Relaxed point defects in CsAlTe2 (C2/c)

Each is one defect in a periodic cell, named by the atoms that it adds and removes. Nearby atoms may have rearranged, and its site needn't be the most stable one. Unless it was free, the lattice is the bulk crystal's, which may come from another functional.

Al in place of one Te atom (Al17Cs16Te31, charge -2, atomic moments summing to 0.2 μB), relaxed in r2SCAN+rVV10:
64
Lattice="11.9058 0 0.0045 0 11.9061 0 -2.9688 0 17.6465" pbc="T T T"
Al 2.145 5.3 1.13
Te 11.15 2.161 1.408
Te 5.278 8.199 1.409
Te 8.184 11.169 1.458
Cs 5 2.43 1.849
Cs 8.203 5.214 1.932
Cs 11.249 8.09 1.864
Cs 2.241 11.154 1.931
Al 0.882 3.85 2.8
Al 3.59 6.561 2.806
Al 9.699 0.761 3.018
Al 6.684 9.653 3.017
Te 2.273 2.212 4.45
Te 8.059 2.243 4.416
Te 11.141 5.254 4.43
Te 2.188 8.205 4.432
Te -0.745 11.036 4.446
Te 5.203 11.29 4.424
Te 5.228 5.171 4.452
Te 8.313 8.192 4.455
Al 0.717 0.752 5.875
Al 9.678 3.701 5.86
Al 6.693 6.723 5.878
Al 3.739 9.672 5.863
Cs 2.231 5.21 6.826
Cs 5.187 2.256 6.95
Cs -0.706 8.148 6.948
Cs 8.18 11.173 6.912
Te -0.805 2.184 7.511
Te 8.187 5.207 7.483
Te 5.253 8.239 7.511
Te 2.225 11.16 7.483
Te 6.682 0.732 10.212
Te 3.696 3.709 10.162
Te 0.746 6.685 10.204
Te 9.658 9.655 10.163
Cs 9.689 3.738 10.643
Cs 3.733 9.691 10.646
Cs 0.756 0.775 10.71
Cs 6.71 6.714 10.712
Al 5.179 2.246 11.79
Al 2.242 5.187 11.799
Al -0.76 8.196 11.787
Al 8.197 11.137 11.792
Te 9.656 0.853 13.209
Te 6.793 3.712 13.209
Te -2.204 6.598 13.25
Te 3.72 6.805 13.203
Te 0.844 9.683 13.202
Te 3.741 0.646 13.261
Te 0.643 3.743 13.261
Te 6.602 9.69 13.259
Al 5.192 5.199 14.641
Al -0.767 11.155 14.637
Al 2.256 2.264 14.678
Al 8.221 8.206 14.677
Cs 6.701 0.744 15.838
Cs 0.805 6.775 15.809
Cs -2.294 3.671 15.877
Cs 3.73 9.682 15.898
Te 0.752 0.727 16.223
Te 6.682 6.705 16.223
Te 3.756 3.721 16.283
Te -2.228 9.707 16.277

Al in place of one Te atom (Al17Cs16Te31, charge -4, atomic moments summing to 0.3 μB), relaxed in r2SCAN+rVV10:
64
Lattice="11.9058 0 0.0045 0 11.9061 0 -2.9688 0 17.6465" pbc="T T T"
Al 2.137 5.317 1.003
Te 11.164 2.143 1.407
Te 5.29 8.175 1.415
Te 8.182 11.171 1.48
Cs 4.939 2.492 1.785
Cs 11.285 8.055 1.829
Cs 8.209 5.207 1.923
Cs 2.247 11.155 1.921
Al 0.959 3.921 2.697
Al 3.518 6.48 2.716
Al 9.708 0.769 3.026
Al 6.673 9.642 3.023
Te 8.056 2.237 4.432
Te 11.152 5.213 4.42
Te 2.225 8.196 4.42
Te 5.208 11.29 4.439
Te 2.251 2.23 4.453
Te 5.214 5.188 4.452
Te 8.308 8.19 4.472
Te -0.742 11.042 4.466
Al 0.724 0.764 5.898
Al 9.675 3.707 5.883
Al 6.677 6.72 5.898
Al 3.729 9.673 5.884
Cs 2.227 5.215 6.795
Cs 5.175 2.263 6.928
Cs -0.688 8.126 6.916
Cs 8.177 11.175 6.914
Te -0.841 2.151 7.541
Te 8.167 5.203 7.514
Te 5.269 8.262 7.543
Te 2.22 11.164 7.519
Te 9.658 9.649 10.149
Te 6.674 0.73 10.21
Te 3.689 3.707 10.151
Te 0.739 6.679 10.202
Cs 0.765 0.788 10.737
Cs 9.7 3.752 10.679
Cs 6.719 6.722 10.739
Cs 3.74 9.702 10.682
Al 5.169 2.254 11.803
Al 2.244 5.178 11.813
Al -0.772 8.196 11.799
Al 8.201 11.126 11.799
Te 9.673 0.847 13.185
Te 6.795 3.726 13.191
Te 3.737 6.798 13.189
Te 0.839 9.693 13.183
Te 3.718 0.663 13.256
Te 0.651 3.73 13.268
Te -2.225 6.607 13.253
Te 6.616 9.667 13.252
Al 2.257 2.269 14.748
Al 5.2 5.2 14.671
Al 8.225 8.211 14.745
Al -0.762 11.158 14.663
Cs 6.707 0.751 15.81
Cs 0.81 6.769 15.807
Cs -2.295 3.658 15.898
Cs 3.726 9.678 15.896
Te 0.753 0.704 16.219
Te 6.668 6.704 16.219
Te 3.784 3.727 16.271
Te -2.226 9.741 16.266

Al in place of one Cs atom (Al17Cs15Te32, charge +2), loosely relaxed in r2SCAN+rVV10:
64
Lattice="11.9058 0 0.0045 0 11.9061 0 -2.9688 0 17.6465" pbc="T T T"
Te 11.163 2.231 1.332
Te 5.227 8.166 1.337
Te 2.238 5.174 1.386
Te 8.152 11.146 1.386
Cs 5.183 2.196 1.852
Cs 11.091 8.112 1.895
Cs 2.247 11.154 1.906
Cs 8.214 5.254 1.964
Al 9.678 0.755 2.944
Al 0.715 3.687 2.969
Al 3.744 6.695 2.956
Al 6.669 9.635 2.984
Te 2.32 2.186 4.345
Te 8.074 2.244 4.345
Te 2.125 8.173 4.342
Te 11.162 11.041 4.325
Te 5.207 5.086 4.378
Te 11.13 5.281 4.383
Te 8.264 8.165 4.415
Te 5.179 11.236 4.376
Al 0.706 0.732 5.783
Al 9.701 3.645 5.829
Al 6.655 6.689 5.835
Al 3.695 9.645 5.816
Cs 2.193 5.171 6.817
Cs 8.193 11.189 6.82
Cs 5.182 2.168 6.897
Cs -0.711 8.179 6.892
Te -0.746 2.16 7.432
Te 8.173 5.169 7.387
Te 5.16 8.151 7.436
Te 2.18 11.145 7.371
Te 3.795 3.794 10.046
Te 9.687 9.696 10.045
Te 6.733 0.772 10.158
Te 0.775 6.725 10.155
Cs 9.761 3.673 10.493
Cs 3.655 9.783 10.489
Cs 6.731 6.725 10.644
Al 5.2 2.31 11.639
Al 2.311 5.197 11.639
Al -0.765 8.258 11.634
Al 8.257 11.142 11.648
Te 3.603 0.721 13.159
Te -2.066 0.825 13.177
Al 0.771 0.763 13.173
Te 0.721 3.595 13.153
Te 6.769 3.62 13.24
Te -2.084 6.675 13.216
Te 3.619 6.773 13.235
Te 0.822 9.841 13.174
Te 6.676 9.812 13.221
Al 5.225 5.23 14.599
Al 8.213 8.208 14.593
Al 2.465 2.464 14.767
Al -0.933 10.976 14.777
Cs 6.683 0.739 15.884
Cs -2.326 3.86 15.86
Cs 0.743 6.689 15.887
Cs 3.858 9.573 15.865
Te 0.771 0.763 16.033
Te 6.72 6.718 16.163
Te 3.823 3.833 16.393
Te -2.3 9.601 16.391

Al in place of one Cs atom (Al17Cs15Te32, charge +1, atomic moments summing to 0.5 μB), loosely relaxed in r2SCAN+rVV10:
64
Lattice="11.9058 0 0.0045 0 11.9061 0 -2.9688 0 17.6465" pbc="T T T"
Te 11.158 2.236 1.328
Te 5.232 8.162 1.335
Te 2.247 5.181 1.375
Te 8.166 11.146 1.375
Cs 5.186 2.199 1.796
Cs 8.21 5.245 1.938
Cs 11.106 8.125 1.866
Cs 2.253 11.157 1.856
Al 9.679 0.756 2.94
Al 0.721 3.694 2.957
Al 3.748 6.694 2.953
Al 6.678 9.638 2.973
Te 2.332 2.192 4.333
Te 8.067 2.242 4.34
Te 2.129 8.177 4.339
Te 11.168 11.04 4.319
Te 5.214 5.085 4.378
Te 11.139 5.288 4.381
Te 8.268 8.171 4.419
Te 5.184 11.241 4.366
Al 0.712 0.739 5.768
Al 9.698 3.652 5.815
Al 6.658 6.692 5.84
Al 3.701 9.652 5.807
Cs 5.177 2.181 6.936
Cs 2.205 5.17 6.855
Cs -0.713 8.196 6.934
Cs 8.204 11.185 6.855
Te -0.741 2.173 7.412
Te 8.183 5.169 7.387
Te 5.162 8.167 7.435
Te 2.185 11.154 7.357
Te 3.78 3.784 10.098
Te 9.674 9.674 10.101
Te 6.727 0.767 10.177
Te 0.768 6.718 10.172
Cs 9.818 3.612 10.531
Cs 3.601 9.833 10.53
Cs 6.725 6.716 10.637
Al 5.225 2.312 11.696
Al 2.309 5.223 11.7
Al -0.777 8.215 11.698
Al 8.215 11.126 11.704
Al 0.767 0.759 12.953
Te 3.735 0.725 13.235
Te -2.21 0.808 13.241
Te 0.716 3.732 13.229
Te 6.816 3.69 13.223
Te -2.163 6.617 13.213
Te 3.69 6.818 13.219
Te 0.815 9.697 13.24
Te 6.616 9.739 13.214
Al 5.235 5.238 14.607
Al 8.193 8.193 14.606
Al 2.441 2.448 14.713
Al -0.92 10.985 14.714
Cs 6.693 0.743 15.837
Cs -2.279 3.814 15.845
Cs 0.747 6.7 15.835
Cs 3.81 9.619 15.849
Te 0.766 0.756 15.979
Te 6.715 6.713 16.202
Te 3.812 3.827 16.362
Te -2.301 9.61 16.357

One Cs vacancy (Al32Cs31Te64, charge -1), relaxed in r2SCAN+rVV10:
127
Lattice="11.9058 -11.9061 0.0045 11.9058 11.9061 0.0045 -2.9688 0 17.6465" pbc="T T T"
Te 11.134 -9.639 1.372
Te 14.034 -6.588 1.42
Te 5.253 -3.756 1.369
Te 17.079 -3.701 1.372
Te 8.306 -0.856 1.418
Te 20.079 -0.728 1.424
Te 11.196 2.186 1.373
Te 14.161 5.19 1.423
Cs 11.16 -3.729 1.832
Cs 17.113 2.224 1.829
Cs 11.16 8.177 1.821
Cs 8.202 -6.685 1.894
Cs 14.135 -0.753 1.898
Cs 2.401 -0.581 1.855
Cs 8.039 5.055 1.869
Al 12.634 -8.181 2.996
Al 15.626 -5.196 3.002
Al 6.708 -2.253 2.992
Al 18.577 -2.257 2.992
Al 9.699 0.734 3.001
Al 21.603 0.77 2.998
Al 12.635 3.688 2.992
Al 15.659 6.715 2.995
Te 11.147 -6.597 4.446
Te 8.292 -3.737 4.445
Te 14.041 -3.708 4.449
Te 5.248 -0.621 4.39
Te 17.116 -0.643 4.429
Te 8.069 2.2 4.397
Te 14.251 2.233 4.433
Te 19.987 2.231 4.432
Te 2.361 2.265 4.392
Te 5.182 5.08 4.399
Te 17.116 5.097 4.431
Te 11.144 5.29 4.399
Te 8.275 8.16 4.396
Te 14.057 8.213 4.393
Te 11.194 11.073 4.394
Te 11.183 -0.853 4.45
Al 3.784 -2.229 5.81
Al 0.752 0.8 5.808
Al 9.678 3.66 5.82
Al 6.647 6.691 5.815
Al 9.687 -8.21 5.866
Al 6.677 -5.2 5.859
Al 15.655 -2.249 5.872
Al 12.645 0.764 5.866
Cs 14.142 -6.702 6.937
Cs 20.105 -0.756 6.928
Cs 8.183 -0.741 6.936
Cs 14.128 5.223 6.929
Cs 11.165 -3.726 7.031
Cs 5.216 2.224 6.953
Cs 17.119 2.225 7.024
Cs 11.17 8.18 6.98
Te 8.162 -6.719 7.446
Te 2.248 -0.732 7.383
Te 8.182 5.199 7.391
Te 11.156 -9.695 7.476
Te 5.195 -3.734 7.472
Te 17.143 -3.714 7.483
Te 14.163 -0.725 7.451
Te 11.181 2.246 7.481
Te 12.66 -5.192 10.232
Te 9.681 -2.222 10.194
Te 18.596 0.735 10.238
Te 6.721 0.753 10.222
Te 3.734 3.731 10.16
Te 15.631 3.73 10.189
Te 12.65 6.689 10.234
Te 9.666 9.664 10.172
Cs 9.673 -8.175 10.628
Cs 3.723 -2.226 10.613
Cs 15.63 -2.23 10.639
Cs 9.672 3.73 10.624
Cs 6.704 -5.2 10.708
Cs 0.75 0.738 10.673
Cs 12.649 0.744 10.712
Cs 6.707 6.694 10.691
Al 14.168 -6.712 11.798
Al 11.151 -3.697 11.818
Al 8.206 -0.753 11.817
Al 20.112 -0.769 11.812
Al 5.201 2.259 11.79
Al 17.102 2.257 11.816
Al 14.163 5.199 11.82
Al 11.142 8.205 11.807
Te 9.676 -11.059 13.22
Te 6.808 -8.186 13.247
Te 12.55 -8.191 13.2
Te 9.681 -5.306 13.247
Te 3.723 -5.094 13.245
Te 15.638 -5.103 13.224
Te 0.849 -2.233 13.218
Te 6.595 -2.224 13.242
Te 18.506 -2.237 13.244
Te 3.723 0.642 13.196
Te 15.63 0.649 13.247
Te 6.806 3.727 13.223
Te 12.55 3.728 13.245
Te 9.675 6.601 13.244
Te 12.76 -2.235 13.256
Te 9.672 0.855 13.251
Al 2.255 2.251 14.638
Al 5.195 -6.709 14.664
Al 8.208 -3.694 14.67
Al 11.143 -0.76 14.67
Al -0.737 -0.739 14.659
Al 14.159 2.259 14.674
Al 5.169 5.167 14.665
Al 8.208 8.208 14.686
Cs 12.671 -5.255 15.796
Cs 18.617 0.741 15.791
Cs 6.655 0.763 15.797
Cs 12.652 6.71 15.792
Cs 9.729 -8.197 15.868
Cs 3.711 -2.176 15.868
Cs 15.637 -2.237 15.859
Cs 9.668 3.729 15.858
Te 6.697 -5.204 16.239
Te 0.762 0.762 16.219
Te 12.649 0.751 16.246
Te 6.687 6.686 16.24
Te 9.676 -2.224 16.295
Te 3.703 3.703 16.276
Te 15.631 3.73 16.298
Te 9.692 9.691 16.293
